Relaxed surfaces of Cd7PdF6Cl12 (P312)

Miller indices refer to the conventional cell with roughly a = 6.6 Å, c = 14.4 Å. A slab's termination, or an adsorbate's site, needn't be the most stable one. Unless it was free, the lattice is the bulk crystal's, which may come from another functional.

A (0001) slab (7 Cd, 12 Cl, 6 F and 1 Pd atoms), relaxed in r2SCAN+rVV10 with the first 6 atoms held:
26
Lattice="6.5569 0 0 -3.2784 5.6784 0 0 0 25.9304" pbc="T T F"
Cd 2.18 0.005 11.798
Cd 5.463 1.886 11.798
Cd 2.192 3.788 11.798
Cl 0 0 13.225
Cl 3.278 1.893 13.226
Cl 0 3.786 13.158
Cl 0 0 7.207
Cl 3.278 1.893 7.208
Cl 0 3.786 7.199
Cd 4.371 0 8.631
Cd 1.093 1.893 8.631
Cd -2.185 3.785 8.631
F -1.086 1.9 9.477
F 2.176 3.787 9.477
F -1.09 5.669 9.477
F 4.376 0.016 10.951
F 1.104 1.881 10.951
F 4.355 3.782 10.951
Cl 0.981 2.135 16.157
Cl -1.92 3.762 16.157
Cl 0.939 5.46 16.157
Cd 3.278 1.893 17.464
Pd 0 3.786 17.491
Cl -1.006 2.156 18.826
Cl 1.914 3.729 18.826
Cl -0.908 5.472 18.826

A (0001) slab (14 Cd, 24 Cl, 12 F and 2 Pd atoms), relaxed in r2SCAN+rVV10 with the first 29 atoms held:
52
Lattice="6.5569 0 0 -3.2784 5.6784 0 0 0 40.3694" pbc="T T F"
Cl 0 0 13.225
Cl 3.278 1.893 13.226
Cl 0 3.786 13.158
Cl 0.984 2.151 16.115
Cl -1.908 3.75 16.115
Cl 0.923 5.455 16.115
Cd 3.278 1.893 17.428
Pd 0 3.786 17.428
Cl -0.984 2.151 18.74
Cl 1.908 3.75 18.74
Cl -0.923 5.455 18.74
Cl 0 0 21.63
Cl 3.278 1.893 21.629
Cl 0 3.786 21.697
Cd 4.377 0.005 23.057
Cd 1.094 1.886 23.057
Cd 4.364 3.788 23.057
F 2.183 0.009 23.909
F 5.458 1.886 23.909
F 2.195 3.784 23.909
F 4.374 0.009 25.385
F 1.099 1.886 25.385
F 4.362 3.784 25.385
Cd 2.18 0.005 26.237
Cd 5.463 1.886 26.237
Cd 2.192 3.788 26.237
Cl 0 3.786 27.597
Cl 0 0 27.664
Cl 3.278 1.893 27.665
Cl 0 0 7.187
Cl 3.278 1.893 7.188
Cl 0 3.786 7.182
Cd 4.371 0.001 8.612
Cd 1.093 1.893 8.612
Cd 4.371 3.785 8.612
F -1.087 1.899 9.458
F 2.178 3.788 9.458
F -1.091 5.67 9.458
F 4.376 0.016 10.934
F 1.104 1.881 10.934
F 4.355 3.782 10.934
Cd 2.181 0.003 11.78
Cd 5.464 1.887 11.78
Cd 2.191 3.789 11.78
Cl 0.982 2.136 30.592
Cl -1.92 3.76 30.592
Cl 0.938 5.461 30.592
Cd 3.278 1.893 31.901
Pd 0 3.786 31.927
Cl -1.006 2.155 33.261
Cl 1.915 3.73 33.261
Cl -0.909 5.472 33.261
